Relaxed structures: R-3m Bi4Se3(0001) on Pm-3m LaSn3(111)

7 cells of Bi4Se3(0001) on 3 of LaSn3(111), with [41-50] along [1-21]; the film is strained by +3.5% and +3.5% in the plane and −5.7% along its normal. The learned potential PET-MAD placed the film on the substrate, for up to three pairs of terminations. DFT then relaxed up to 6 Å on each side of the interface, with the rest of the substrate held and the rest of the film rigid, and the same atoms of each slab alone.

The interface (28 Bi, 15 La, 21 Se and 45 Sn atoms), relaxed in r2SCAN+rVV10:
109
Lattice="0 11.7114 0 -10.1424 -5.8557 0 0 0 38.4" pbc="T T F"
Sn -8.3 -4.789 7.042
Sn -6.764 -2.137 7.05
Sn -8.617 1.071 7.05
Sn -4.919 1.067 7.042
Sn -1.856 1.071 7.05
Sn -3.383 3.719 7.05
Sn -5.237 6.927 7.05
Sn -1.538 6.923 7.042
Sn -0.002 9.574 7.05
La -3.383 -1.95 7.225
La -6.764 3.905 7.225
La -0.003 3.905 7.225
Sn -8.394 -2.965 9.775
Sn -5.142 -2.964 9.769
Sn -3.386 0.086 9.767
Sn -8.523 2.891 9.769
Sn -5.013 2.891 9.775
Sn -1.761 2.891 9.769
Sn -6.767 5.942 9.767
Sn -0.005 5.942 9.767
Sn -1.633 8.747 9.775
La -6.77 0 9.858
La -0.008 0 9.858
La -3.389 5.855 9.858
La -6.762 -3.904 12.527
Sn -8.452 -0.976 12.527
Sn -5.071 -0.976 12.527
Sn -1.69 -0.976 12.527
Sn -6.762 1.952 12.527
La -3.381 1.952 12.527
Sn 0 1.952 12.527
Sn -8.452 4.88 12.527
Sn -5.071 4.88 12.527
Sn -1.69 4.88 12.527
Sn -3.381 7.808 12.527
La 0 7.808 12.527
Sn -6.791 -1.955 15.246
La -0.019 3.919 15.245
Sn -1.697 6.859 15.241
Sn -8.427 -4.845 15.289
La -3.413 -1.936 15.255
Sn -8.504 1.013 15.321
Sn -5.069 1.01 15.283
Sn -1.697 0.981 15.272
Sn -3.401 3.838 15.3
La -6.789 3.916 15.258
Sn -5.09 6.839 15.265
Sn -0.026 9.736 15.279
La -6.808 0.017 17.93
La -0.01 0.015 17.933
La -3.399 5.854 17.888
Sn -8.301 -3.003 17.981
Sn -4.934 2.825 18.002
Sn -1.873 2.832 18.015
Sn -8.661 2.854 18.035
Sn -6.753 6.078 18.015
Sn -0.036 6.06 18.021
Sn -5.221 -2.998 18.073
Sn -3.419 0.176 18.073
Sn -1.575 8.72 18.076
Bi -9.948 -1.893 20.901
Bi -7.038 1.491 21.038
Bi -8.464 5.6 21.018
Bi -2.666 0.524 21.117
Bi -4.167 4.762 21.058
Bi -5.539 -2.705 21.151
Bi -1.302 8.139 21.15
Bi -7.595 -1.032 22.669
Bi -0.207 1.482 22.673
Bi -4.613 2.254 22.712
Bi -8.974 3.121 22.727
Bi -1.726 5.55 22.706
Bi -6.08 6.446 22.721
Bi -3.165 9.799 22.863
Se -8.033 -3.566 24.988
Se -5.13 -0.204 25.007
Se -9.454 0.604 24.991
Se -2.209 3.138 24.988
Se -6.562 3.958 24.972
Se -3.684 7.285 25.008
Se -0.748 10.658 25.004
Bi -5.612 -2.733 26.454
Bi -9.958 -1.897 26.454
Bi -2.714 0.613 26.454
Bi -7.061 1.449 26.454
Bi -4.163 4.796 26.454
Bi -8.509 5.632 26.454
Bi -1.265 8.142 26.454
Se -7.542 -1.059 28.194
Se -0.297 1.451 28.194
Se -4.644 2.287 28.194
Se -8.991 3.124 28.194
Se -1.746 5.633 28.194
Se -6.093 6.47 28.194
Se -3.195 9.816 28.194
Bi -8.023 -3.566 30.02
Bi -5.125 -0.22 30.02
Bi -9.472 0.616 30.02
Bi -2.227 3.126 30.02
Bi -6.574 3.962 30.02
Bi -3.676 7.309 30.02
Bi -0.778 10.655 30.02
Se -5.609 -2.73 31.39
Se -9.956 -1.894 31.39
Se -2.712 0.616 31.39
Se -7.058 1.452 31.39
Se -4.16 4.798 31.39
Se -8.507 5.635 31.39
Se -1.263 8.144 31.39

The strained slab of R-3m Bi4Se3(0001) alone (28 Bi and 21 Se atoms), relaxed in r2SCAN+rVV10:
49
Lattice="0 11.7114 0 -10.1424 -5.8557 0 0 0 24" pbc="T T F"
Bi -5.596 -2.739 6.797
Bi -9.942 -1.903 6.796
Bi -2.698 0.607 6.796
Bi -7.044 1.444 6.797
Bi -4.147 4.79 6.797
Bi -8.493 5.626 6.797
Bi -1.249 8.136 6.797
Bi -7.528 -1.067 8.45
Bi -1.732 5.625 8.45
Bi -0.283 1.442 8.45
Bi -4.63 2.279 8.45
Bi -8.976 3.115 8.45
Bi -6.078 6.461 8.45
Bi -3.181 9.807 8.45
Se -8.003 -3.586 10.847
Se -5.105 -0.24 10.847
Se -9.452 0.597 10.847
Se -2.207 3.107 10.847
Se -6.554 3.943 10.847
Se -3.656 7.289 10.847
Se -0.759 10.635 10.847
Bi -5.597 -2.745 12.289
Bi -9.944 -1.908 12.289
Bi -2.7 0.601 12.289
Bi -7.046 1.438 12.289
Bi -4.149 4.784 12.289
Bi -8.495 5.62 12.289
Bi -1.251 8.13 12.289
Se -7.527 -1.071 14.028
Se -0.283 1.439 14.028
Se -4.63 2.276 14.028
Se -8.976 3.112 14.028
Se -1.732 5.622 14.028
Se -6.079 6.458 14.028
Se -3.181 9.804 14.028
Bi -8.008 -3.578 15.854
Bi -5.111 -0.232 15.854
Bi -9.457 0.605 15.854
Bi -2.213 3.114 15.854
Bi -6.56 3.951 15.854
Bi -3.662 7.297 15.854
Bi -0.764 10.643 15.854
Se -5.595 -2.742 17.224
Se -9.942 -1.906 17.224
Se -2.697 0.604 17.224
Se -7.044 1.441 17.224
Se -4.146 4.787 17.224
Se -8.493 5.623 17.224
Se -1.249 8.133 17.224

The interface (28 Bi, 15 La, 21 Se and 45 Sn atoms), relaxed in r2SCAN+rVV10:
109
Lattice="0 11.7114 0 -10.1424 -5.8557 0 0 0 38.4" pbc="T T F"
Sn -8.3 -4.789 7.083
Sn -6.764 -2.137 7.091
Sn -8.617 1.071 7.091
Sn -4.919 1.067 7.083
Sn -1.856 1.071 7.091
Sn -3.383 3.719 7.091
Sn -5.237 6.927 7.091
Sn -1.538 6.923 7.083
Sn -0.002 9.574 7.091
La -3.383 -1.95 7.267
La -6.764 3.905 7.267
La -0.003 3.905 7.267
Sn -8.394 -2.965 9.817
Sn -5.142 -2.964 9.811
Sn -3.386 0.086 9.809
Sn -8.523 2.891 9.811
Sn -5.013 2.891 9.817
Sn -1.761 2.891 9.811
Sn -6.767 5.942 9.809
Sn -0.005 5.942 9.809
Sn -1.633 8.747 9.817
La -6.77 0 9.899
La -0.008 0 9.899
La -3.389 5.855 9.899
La -6.762 -3.904 12.568
Sn -8.452 -0.976 12.568
Sn -5.071 -0.976 12.568
Sn -1.69 -0.976 12.568
Sn -6.762 1.952 12.568
La -3.381 1.952 12.568
Sn 0 1.952 12.568
Sn -8.452 4.88 12.568
Sn -5.071 4.88 12.568
Sn -1.69 4.88 12.568
Sn -3.381 7.808 12.568
La 0 7.808 12.568
Sn -8.449 -4.857 15.338
Sn -6.782 -1.975 15.339
Sn -8.443 0.97 15.271
Sn -5.043 1.008 15.334
Sn -1.708 0.997 15.339
La -6.785 3.92 15.297
La -0.019 3.931 15.254
Sn -1.719 6.845 15.331
La -3.398 9.744 15.305
Sn -0.019 9.744 15.284
Sn -3.403 3.94 15.36
Sn -5.077 6.818 15.416
Sn -8.345 -3.006 18.039
Sn -5.291 -3.031 18.044
La -6.777 -0.014 18.004
La -0.045 0.015 18.005
Sn -3.391 0.255 18.029
Sn -4.945 2.835 18.006
Sn -1.863 2.902 18
Sn -0.029 6.015 18.036
Sn -1.497 8.729 18.016
Sn -8.608 2.802 18.103
Sn -6.806 6.074 18.124
La -3.399 5.903 18.24
Se -9.844 -1.048 20.839
Se -4.132 4.18 20.827
Se -2.734 7.94 20.771
Se -5.718 -0.284 20.872
Se -1.033 0.545 20.878
Se -8.481 3.166 20.938
Se -7.035 7.251 21.067
Bi -1.692 3.169 22.214
Bi -3.141 -1.089 22.279
Bi -6.114 2.241 22.294
Bi -0.318 7.243 22.271
Bi -7.522 -1.914 22.396
Bi -4.651 6.449 22.445
Bi -8.948 5.65 22.467
Se -3.591 1.354 23.898
Se -9.54 -3.565 24.046
Se -5.021 -2.629 24.028
Se -7.947 0.681 23.996
Se -2.12 5.538 24.005
Se -0.894 9.77 23.986
Se -6.476 4.675 24.088
Bi -9.907 -1.083 25.822
Bi -5.561 -0.247 25.822
Bi -1.214 0.59 25.822
Bi -8.458 3.099 25.822
Bi -4.112 3.936 25.822
Bi -7.009 7.282 25.822
Bi -2.663 8.118 25.822
Se -7.493 -1.92 27.249
Se -3.146 -1.084 27.249
Se -6.044 2.262 27.249
Se -1.697 3.099 27.249
Se -8.942 5.608 27.249
Se -4.595 6.445 27.249
Se -0.248 7.281 27.249
Bi -9.423 -3.6 29.669
Bi -5.077 -2.764 29.669
Bi -7.974 0.582 29.669
Bi -3.628 1.419 29.669
Bi -6.526 4.765 29.669
Bi -2.179 5.602 29.669
Bi -0.73 9.784 29.669
Bi -9.905 -1.089 31.333
Bi -5.558 -0.253 31.333
Bi -1.212 0.584 31.333
Bi -8.456 3.093 31.333
Bi -4.109 3.93 31.333
Bi -7.007 7.276 31.333
Bi -2.66 8.113 31.333

The strained slab of R-3m Bi4Se3(0001) alone (28 Bi and 21 Se atoms), relaxed in r2SCAN+rVV10:
49
Lattice="0 11.7114 0 -10.1424 -5.8557 0 0 0 24" pbc="T T F"
Se -9.916 -1.084 6.753
Se -5.57 -0.248 6.753
Se -1.222 0.588 6.753
Se -8.468 3.099 6.753
Se -4.121 3.935 6.753
Se -7.019 7.28 6.753
Se -2.672 8.117 6.753
Bi -7.49 -1.92 8.134
Bi -3.144 -1.085 8.135
Bi -6.041 2.263 8.135
Bi -1.693 3.097 8.135
Bi -8.939 5.608 8.136
Bi -4.593 6.444 8.135
Bi -0.245 7.28 8.136
Se -9.437 -3.598 9.967
Se -5.089 -2.762 9.967
Se -7.987 0.583 9.967
Se -3.64 1.42 9.966
Se -6.538 4.766 9.967
Se -2.191 5.603 9.966
Se -0.743 9.785 9.967
Bi -9.918 -1.092 11.71
Bi -5.572 -0.255 11.71
Bi -1.225 0.581 11.71
Bi -8.469 3.091 11.71
Bi -4.123 3.927 11.71
Bi -7.021 7.274 11.71
Bi -2.674 8.11 11.71
Se -7.504 -1.929 13.138
Se -3.157 -1.092 13.138
Se -6.055 2.254 13.138
Se -1.708 3.09 13.138
Se -8.953 5.6 13.138
Se -4.606 6.436 13.138
Se -0.259 7.273 13.138
Bi -9.434 -3.609 15.557
Bi -5.088 -2.772 15.557
Bi -7.986 0.574 15.557
Bi -3.639 1.411 15.557
Bi -6.537 4.757 15.557
Bi -2.19 5.593 15.557
Bi -0.741 9.776 15.557
Bi -9.916 -1.098 17.221
Bi -5.569 -0.261 17.221
Bi -1.223 0.575 17.221
Bi -8.467 3.085 17.221
Bi -4.12 3.921 17.221
Bi -7.018 7.268 17.221
Bi -2.672 8.104 17.221
